Relaxed structures: amorphous Si78Al22 oxynitride with 76% N

A learned potential made each cell by melting and quenching, and DFT then relaxed it at 0 K.

A cell of the glass, with its volume free (Al9N45O14Si34), relaxed in r2SCAN+rVV10:
102
Lattice="10.5072 0 0 0 10.5072 0 0 0 10.5072" pbc="T T T"
N 5.769 0.934 0.334
N 1.105 6.34 0.671
N 4.815 3.232 0.789
Al 4.816 10 0.811
Si 0.306 7.941 0.853
N 8.509 9.973 0.918
Si 8.061 4.141 1.067
N 9.699 4.689 1.06
N 5.224 6.507 1.148
Si 10.153 0.166 1.199
N 7.99 2.398 1.184
N 0.936 9.485 1.384
O 3.386 0.411 1.514
Si 5.204 4.818 1.522
Al 6.183 2.149 1.837
N 5.886 9.009 1.941
Al 3.576 2.193 2.023
Si 0.095 5.787 1.99
N 6.804 4.487 2.214
N 9.914 7.311 2.204
Si 7.406 9.649 2.282
Si 2.344 9.822 2.341
Si 4.923 7.647 2.423
N 1.914 2.771 2.596
N 10.076 1.104 2.66
N 3.957 4.677 2.712
Si 8.554 1.838 2.781
N 3.368 8.499 2.755
N 7.232 0.711 3.032
Si 2.376 4.251 3.277
N 5.027 2.23 3.449
O 0.936 5.235 3.38
Si 0.98 1.636 3.529
O 7.953 8.646 3.454
Si 9.067 7.518 3.639
N 1.939 0.252 3.714
Al 7.488 4.591 3.898
N 8.557 3.049 4.011
O 8.732 5.876 3.998
Si 4.673 3.83 4.115
N 4.972 7.164 4.141
Al 5.967 0.815 4.389
Si 3.886 8.435 4.43
N 3.067 3.908 4.814
N 5.952 4.666 4.885
N 10.06 7.718 4.948
N 4.629 10.037 4.912
N 0.528 2.245 5.145
Al 0.033 5.914 5.086
Al 2.736 10.376 5.269
Si 9.439 2.831 5.435
Si 5.425 6.175 5.545
N 2.679 8.585 5.56
N 1.595 6.067 6.001
O 9.81 4.403 6.122
N 6.63 0.475 6.212
Si 2.737 4.848 6.168
O 9.169 10.055 6.165
Si 9.711 8.537 6.369
O 2.682 1.131 6.477
O 6.259 7.22 6.462
Si 5.25 10.143 6.535
O 8.706 1.998 6.599
Si 1.444 2.27 6.62
N 4.199 5.585 6.651
Si 1.973 7.586 6.705
Si 8.159 0.487 7.058
N 2.12 3.691 7.248
N 0.63 8.367 7.35
N 8.769 7.703 7.516
N 7.739 5.073 7.738
Si 9.397 4.729 7.786
N 4.225 10.108 7.813
Al 7.189 6.886 7.973
N 1.006 1.526 8.101
N 3.005 7.475 8.136
Si 4.015 6.116 8.243
Si 2.709 0.788 8.292
Si 10.165 7.483 8.467
N 10.424 5.778 8.69
N 8.178 0.052 8.757
N 9.269 3.305 8.819
Si 2.583 3.567 8.903
Si 7.513 3.812 8.85
O 5.453 6.44 8.933
Si 3.489 8.935 8.865
N 6.513 2.491 8.957
N 3.548 2.113 9.075
O 3.444 4.916 9.189
O 2.29 10.01 9.232
Si 0.123 2.336 9.339
N 7.18 7.946 9.685
Si 8.398 9.122 9.791
Si 5.093 2.244 9.864
N 1.209 3.591 9.923
N 9.943 8.292 9.941
Al 7.484 1.201 10.068
O 7.308 4.665 10.247
Si 0.37 5.069 10.204
N 4.415 8.635 10.209
Si 5.677 7.479 10.262
O 10.352 1.21 10.479

A cell of the glass, with its volume free (Al10N46O14Si34), relaxed in r2SCAN+rVV10:
104
Lattice="10.3406 0 0 0 10.3406 0 0 0 10.3406" pbc="T T T"
O 4.024 2.203 0.089
O 9.555 9.081 0.094
N 0.506 5.785 0.469
O 1.241 2.396 0.576
N 2.975 4.607 0.676
O 6.354 1.094 0.815
N 3.036 7.266 0.85
Si 2.745 8.917 0.755
Si 2.693 2.973 0.965
Si 9.262 5.72 1.108
Si 8.426 8.414 1.057
Si 2.048 5.951 1.284
N 4.227 9.483 1.361
Al 7.788 3.123 1.471
N 1.354 9.73 1.494
N 5.866 6.299 1.579
Al 4.908 1.94 1.734
O 6.008 3.499 1.84
Al 4.57 7.605 1.777
N 8.869 4.405 2.049
N 9.174 7.19 2.042
N 7.559 9.291 2.209
Si 7.123 0.535 2.326
N 8.365 1.666 2.367
N 3.265 2.344 2.42
Si 5.704 4.979 2.636
N 1.729 6.277 2.94
Si 4.387 9.789 3.018
N 5.597 0.824 3.249
Si 1.291 10.007 3.213
Al 6.874 8.035 3.349
Si 0.213 7.093 3.356
N 5.031 8.231 3.534
N 0.818 1.315 3.629
Si 9.459 1.75 3.708
Si 8.573 4.717 3.666
Si 2.3 2.364 3.811
N 4.468 4.956 3.836
N 2.909 10.049 3.789
N 6.941 5.168 3.879
N 1.699 3.934 4.053
N 0.403 8.721 4.107
N 9.815 5.789 4.197
Si 2.79 5.438 4.292
N 9.268 3.286 4.427
O 8.779 0.488 4.468
Si 0.245 4.344 4.786
O 2.957 7.024 5.014
N 7.374 8.502 5.012
Al 5.435 1.642 5.059
Si 5.732 4.83 5.117
N 3.405 2.087 5.305
Al 4.407 7.925 5.335
Al 2.996 0.245 5.519
Si 7.95 10.01 5.553
N 6.081 3.253 5.774
Si 0.421 8.896 5.915
O 6.753 0.746 6.013
N 2.825 4.975 6.04
O 4.426 9.664 6.02
N 5.725 6.316 6.051
Si 7.169 7.348 6.214
O 8.43 6.419 6.294
N 10.337 4.621 6.454
N 0.824 7.305 6.458
N 1.563 10.024 6.509
Si 2.832 3.351 6.64
N 9.228 9.571 6.695
Si 9.912 6.23 6.83
Si 2.422 6.516 6.854
N 1.32 2.449 7.096
Si 7.028 2.709 7.133
N 8.777 2.054 7.312
Si 10.154 3.202 7.312
N 3.776 7.6 7.337
Si 1.64 0.879 7.733
Si 5.254 6.817 7.724
N 6.587 7.941 7.663
O 7.472 4.183 7.834
Al 3.998 9.422 7.845
Si 9.089 0.415 7.925
N 3.692 3.508 8.115
N 3.289 0.794 8.151
O 9.762 6.368 8.446
N 5.998 2.041 8.481
N 2.107 5.828 8.469
Si 4.275 2.079 8.74
N 7.779 0.011 8.962
N 0.241 0.683 8.974
N 10.086 3.908 8.951
Si 6.736 8.963 8.998
O 5.226 9.53 9.089
Si 8.338 4.158 9.187
Si 0.633 5.523 9.151
N 5.276 5.935 9.169
Al 3.582 5.017 9.263
Si 7.039 1.386 9.638
O 2.004 9.141 9.586
Al 10.174 2.349 9.974
N 8.226 2.603 10.071
N 7.982 5.413 10.235
Si 6.516 6.333 10.305
N 7.198 7.928 10.272
Si 0.637 9.78 10.264

A cell of the glass, with its volume free (Al10N44O15Si33), relaxed in r2SCAN+rVV10:
102
Lattice="10.4754 0 0 0 10.4754 0 0 0 10.4754" pbc="T T T"
N 9.913 3.726 0.048
Si 5.705 10.098 0.34
Si 5.599 2.527 0.497
Si 1.033 4.319 0.539
N 7.504 5.174 0.547
Si 2.059 6.57 0.635
Si 7.432 7.015 0.644
Si 9.135 2.19 0.705
Si 1.48 9.323 0.956
N 7.385 2.564 1.069
O 1.765 2.991 1.092
N 3.554 7.236 1.123
N 10.203 9.18 1.268
O 4.678 2.767 1.792
N 1.156 5.595 1.757
Si 7.436 4.126 1.957
N 7.57 7.953 2.036
N 5.367 9.507 1.971
N 10.058 1.67 2.086
Si 3.948 8.439 2.288
Si 1.135 2.372 2.444
N 2.426 9.292 2.386
Si 9.156 8.584 2.492
O 8.748 4.333 2.842
N 6.144 4.557 3.043
Si 6.784 9.222 2.993
Si 4.638 3.665 3.116
N 8.315 10.052 3.093
N 2.149 1.426 3.272
N 3.371 4.749 3.323
Si 1.73 5.194 3.333
O 9.634 7.249 3.349
Si 9.531 0.716 3.488
O 0.836 3.737 3.485
O 4.376 7.73 3.689
Si 1.935 10.277 3.743
N 0.246 10.04 4.14
Al 9.646 3.731 4.201
Al 3.672 6.262 4.349
N 4.795 2.512 4.387
N 9.369 2.003 4.636
Si 6.45 5.162 4.622
N 1.831 6.407 4.599
Al 3.207 1.704 4.743
Si 9.113 6.592 4.803
N 6.511 9.067 4.767
N 7.412 6.517 4.892
N 2.97 10.377 5.104
N 5.107 5.923 5.447
O 7.007 1.18 5.502
O 6.955 3.821 5.49
N 9.715 5.049 5.453
Si 6.055 7.534 5.451
Si 5.847 2.441 5.643
Si 10.291 9.319 5.704
N 9.843 7.674 5.832
Si 1.061 7.167 5.988
Si 7.221 10.014 6.049
Si 8.689 1.543 6.085
O 2.567 2.53 6.097
N 8.951 10.3 6.255
N 1.345 8.801 6.459
Si 2.424 10.08 6.68
Si 10.409 4.862 7.041
N 5.462 7.899 6.985
N 5.57 2.657 7.242
N 1.116 6.063 7.302
N 8.423 2.483 7.424
Al 7.076 3.727 7.376
Al 4.827 6.172 7.362
Si 1.817 2.28 7.461
N 1.149 0.688 7.566
O 3.52 4.618 7.646
N 0.649 3.44 7.698
N 6.771 10.037 7.701
N 3.747 10.269 7.729
Si 5.206 9.306 7.937
O 6.396 5.254 8.116
O 9.138 4.88 8.228
Al 4.353 3.245 8.383
Si 2.433 5.698 8.352
N 3.578 6.884 8.527
O 2.989 2.127 8.74
Al 9.677 2.941 8.662
O 9.891 9.4 9.035
Al 8.142 10.421 8.954
Si 0.499 0.288 9.124
Si 3.537 0.424 9.386
N 9.533 1.283 9.655
N 4.726 9.279 9.67
Si 6.157 5.245 9.824
N 5.291 3.815 9.907
N 1.87 5.267 9.908
Al 9.081 5.311 9.962
Al 4.353 7.534 9.986
N 1.876 0.062 10.183
N 6.025 6.897 10.18
N 8.936 7.093 10.231
N 4.939 1.102 10.314
Si 10.111 8.245 10.274
N 1.306 7.904 10.385
O 7.292 10.11 10.46

A cell of the glass, with its volume free (Al9N45O14Si34), relaxed in r2SCAN+rVV10:
102
Lattice="10.437 0 0 0 10.437 0 0 0 10.437" pbc="T T T"
N 4.096 3.481 0.15
Si 0.518 3.283 0.228
Si 2.18 0.548 0.281
N 3.991 0.688 0.325
N 6.719 10.394 0.388
N 5.814 7.436 0.788
N 9.935 4.486 0.927
N 1.083 1.851 0.969
N 8.016 2.661 0.981
Si 7.361 6.672 1.019
Si 8.25 4.351 1.073
N 0.811 6.903 1.065
N 8.526 7.854 1.231
Al 8.299 9.673 1.169
Si 5.37 0.346 1.357
Si 2.458 6.463 1.484
Al 3.996 3.737 2.004
N 3.326 7.791 2.032
Si 9.994 7.598 2.071
N 2.164 10.427 2.066
N 7.462 5.409 2.213
Si 5.034 7.899 2.242
O 5.919 1.641 2.262
N 2.688 5.068 2.441
O 10.308 9.184 2.423
Si 7.571 1.865 2.454
N 4.928 9.589 2.51
Si 1.508 1.484 2.572
N 8.311 0.307 2.678
Si 3.181 9.301 2.796
O 5.271 4.22 3.092
N 2.731 2.585 3.16
Si 6.292 5.415 3.443
O 9.656 6.709 3.409
O 5.652 6.951 3.408
Si 9.76 10.35 3.495
N 0.169 1.486 3.67
Si 2.111 4.194 3.745
N 8.116 2.845 3.804
N 0.416 4.274 4.163
Si 9.773 2.877 4.355
O 1.425 6.878 4.465
N 3.043 8.982 4.453
Si 0.057 5.977 4.595
O 4.696 1.295 4.719
Si 3.292 2.188 4.793
N 10.114 9.61 5
N 6.856 5.31 5.09
N 3.132 3.884 5.211
Al 7.457 3.592 5.359
Si 2.386 7.773 5.428
O 7.852 8.013 5.467
Al 3.662 10.274 5.563
Al 6.165 0.742 5.697
N 2.358 1.109 5.672
N 7.957 0.285 6.043
Si 7.083 6.694 6.047
Si 8.819 9.218 6.024
Al 1.009 10.39 6.013
N 9.129 3.009 6.212
N 10.042 5.947 6.205
O 3.091 6.532 6.226
O 6.354 2.475 6.298
O 5.588 7.32 6.584
N 5.091 10.027 6.573
Si 2.654 4.195 6.79
N 2.014 8.901 6.779
Si 8.828 1.431 6.972
N 1.263 3.442 7.221
Al 10.173 4.43 7.359
Al 4.301 6.351 7.447
N 0.008 0.75 7.517
N 7.845 6.337 7.531
Si 9.51 6.872 7.582
N 9.615 8.618 7.553
Si 5.524 8.795 7.551
Si 6.385 2.521 7.959
N 3.606 4.736 8.031
O 6.764 4.031 8.23
Si 1 2.121 8.25
N 7.678 1.477 8.426
Si 2.501 8.872 8.372
N 6.869 8.915 8.435
O 4.999 1.984 8.484
N 4.077 8.171 8.607
Si 10.251 9.776 8.711
Si 7.068 5.524 8.761
N 10.25 5.926 8.758
O 5.541 6.202 8.88
N 2.36 1.586 9.116
N 10.143 2.718 9.238
Si 7.343 10.211 9.28
N 1.435 9.567 9.49
Si 3.923 2.021 9.707
Si 3.195 4.675 9.737
N 9.071 10.285 9.883
Al 8.758 1.791 9.989
Si 4.714 7.154 9.982
N 1.583 4.486 10.13
N 7.695 5.476 10.264
Si 0.323 5.671 10.355
N 3.391 6.228 10.435

A cell of the glass, with its volume free (Al9N43O13Si32), relaxed in r2SCAN+rVV10:
97
Lattice="10.2877 0 0 0 10.2877 0 0 0 10.2877" pbc="T T T"
Si 5.831 5.326 0.054
N 2.671 0.108 0.343
Al 1.728 1.822 0.529
Si 7.203 9.88 0.49
O 10.155 1.838 0.649
N 4.745 4.082 0.629
Si 3.333 7.077 0.617
O 7.134 8.271 0.759
Al 4.364 0.772 1.062
N 0.416 8.907 1.159
Si 8.544 4.604 1.274
N 7.098 5.673 1.277
O 8.05 3.046 1.559
N 2.689 5.733 1.587
Si 1.958 9.496 1.645
Si 8.892 1.668 1.827
N 3.094 2.314 1.827
Si 3.499 4.106 1.766
N 7.732 0.414 1.925
Si 7.209 7.289 2.019
N 3.115 8.207 1.967
Si 10.017 8.452 2.627
N 8.812 7.282 2.706
N 9.583 4.699 2.759
N 4.637 0.243 2.87
Si 2.572 6.821 2.94
N 1.859 0.216 3.1
Al 6.56 0.044 3.288
Si 3.262 1.263 3.266
N 9.814 1.88 3.309
O 3.838 4.409 3.299
N 6.306 8.149 3.252
Si 9.753 6.173 3.573
N 0.936 7.313 3.575
Al 4.512 8.636 3.557
O 9.768 9.598 3.741
Si 9.742 3.437 3.958
Si 0.416 0.589 4.072
O 5.809 3.041 4.105
N 3.686 7.031 4.195
Si 4.345 3.581 4.58
N 3.275 2.193 4.681
N 7.031 0.816 4.902
O 8.3 3.495 4.926
N 0.788 3.688 5.046
Al 6.515 7.531 5.063
Si 6.863 2.462 5.217
N 9.548 5.802 5.227
Si 1.352 7.798 5.367
N 5.168 9.105 5.444
N 6.686 5.803 5.537
Si 1.859 2.428 5.612
N 0.898 1.009 5.692
Si 3.532 6.171 5.688
N 4.175 4.65 5.847
Si 8.12 5.057 5.834
O 2.501 8.884 5.77
N 1.832 6.259 5.883
O 0.013 8.361 5.944
Si 0.635 5.103 6.009
N 7.616 8.493 6.089
Si 6.647 9.898 6.071
Si 3.947 8.837 6.599
N 6.424 3.144 6.656
Al 5.718 4.883 6.832
O 2.356 2.934 7.034
N 4.147 7.147 7.041
Si 9.046 8.551 6.977
N 9.075 0.033 7.182
Si 0.321 0.718 7.386
O 8.518 4.842 7.36
N 6.443 0.241 7.634
O 0.658 4.839 7.693
N 3.827 9.84 8.016
O 0.156 2.179 8.146
Si 6.463 3.01 8.346
Si 1.944 3.919 8.256
Si 7.976 0.603 8.362
N 9.391 7.577 8.387
N 3.302 4.949 8.52
N 1.013 9.892 8.515
Al 9.346 5.761 8.613
Si 3.732 6.599 8.616
Si 5.128 0.531 8.651
N 4.894 2.255 8.775
N 6.11 4.677 8.752
N 7.817 2.208 8.921
Si 2.515 9.441 9.081
Al 9.424 2.859 9.437
Si 4 3.565 9.438
N 2.607 7.716 9.453
Al 9.954 8.952 9.56
N 2.292 3.087 9.69
N 8.459 10.011 9.703
N 9.349 4.625 10.066
N 4.783 6.686 10.057
N 5.637 0.129 10.262

A cell of the glass, with its volume free (Al9N45O14Si34), relaxed in r2SCAN+rVV10:
102
Lattice="10.497 0 0 0 10.497 0 0 0 10.497" pbc="T T T"
Si 0.385 1.846 0.011
Si 5.376 7.103 0.007
N 7.206 7.505 0.039
Si 3.866 9.827 0.105
Si 6.941 9.271 0.313
O 7.61 2.784 0.417
N 9.466 5.897 0.566
Si 0.23 4.731 0.672
Si 10.069 9.499 0.696
N 0.302 0.492 0.942
Si 3.946 2.401 0.869
N 0.134 3.119 0.956
N 2.99 6.774 1.03
O 8.503 9.421 1.03
Si 2.179 8.3 1.097
N 0.468 8.232 1.493
N 5.544 6.411 1.601
N 3.377 9.404 1.704
Si 6.981 2.747 1.925
N 5.249 2.991 1.946
N 2.8 1.884 1.97
Si 10.093 6.772 1.974
N 0.754 5.478 2.141
Al 7.082 7.329 2.06
N 6.314 9.128 2.188
Si 4.054 6.436 2.402
Al 0.998 1.248 2.503
N 7.403 1.348 2.809
O 7.91 3.812 2.763
Si 4.575 9.151 2.809
N 8.673 7.033 2.95
N 3.462 5.016 3.164
Si 6.554 10.473 3.292
Si 3.426 1.188 3.502
Si 4.547 3.653 3.493
Si 1.744 5.29 3.545
N 4.87 0.152 3.6
N 4.17 7.717 3.605
N 2.036 0.308 3.785
N 10.069 1.056 3.874
O 1.373 6.864 4.076
Si 8.453 1.239 4.207
Si 7.724 3.88 4.384
N 5.96 4.094 4.425
N 3.71 2.55 4.513
Si 8.315 6.533 4.54
N 1.245 4.215 4.75
O 6.663 6.456 4.713
N 7.571 10.249 4.751
Si 0.808 0.327 4.894
N 8.91 4.978 4.973
Si 4.075 7.764 5.323
N 8.017 2.495 5.432
N 0.269 9.238 5.368
Si 5.673 5.373 5.513
Si 1.145 7.73 5.482
Al 8.974 9.271 5.641
Al 2.318 2.967 5.698
Si 0.035 4.89 5.746
O 4.322 6.209 5.78
N 8.715 7.516 5.774
O 2.643 8.181 5.929
O 5.148 8.799 5.907
N 1.133 1.52 6.139
Al 6.394 9.875 6.26
N 0.574 6.376 6.467
Al 9.262 2.587 6.906
Al 6.562 2.721 6.992
N 5.853 4.501 7.021
N 10.427 3.964 7.198
Si 8.144 7.524 7.334
N 7.876 9.215 7.322
N 6.313 0.862 7.415
N 9.398 0.837 7.526
N 2.768 3.576 7.475
Si 0.634 0.896 7.613
O 6.631 6.961 7.613
O 1.44 10.015 7.797
Si 7.966 0.158 8.188
O 8.023 2.955 8.152
Si 0.316 6.274 8.167
Si 1.261 3.628 8.266
Si 6.034 5.641 8.309
N 9.17 6.746 8.477
Al 4.177 3.728 8.579
O 1.36 7.42 8.645
N 0.915 2.028 8.934
N 5.712 2.797 8.996
Si 1.217 8.975 8.975
Si 5.732 1.069 9.155
N 4.63 5.96 9.276
N 1.123 5.013 9.43
Si 7.216 3.449 9.508
N 7.211 5.108 9.469
O 10.2 9.252 9.558
N 7.129 0.178 9.722
Si 8.328 6.329 9.924
N 2.381 9.188 10.104
Al 2.941 5.541 10.154
N 5.215 8.827 10.215
N 4.393 0.961 10.277
O 3.455 3.699 10.326
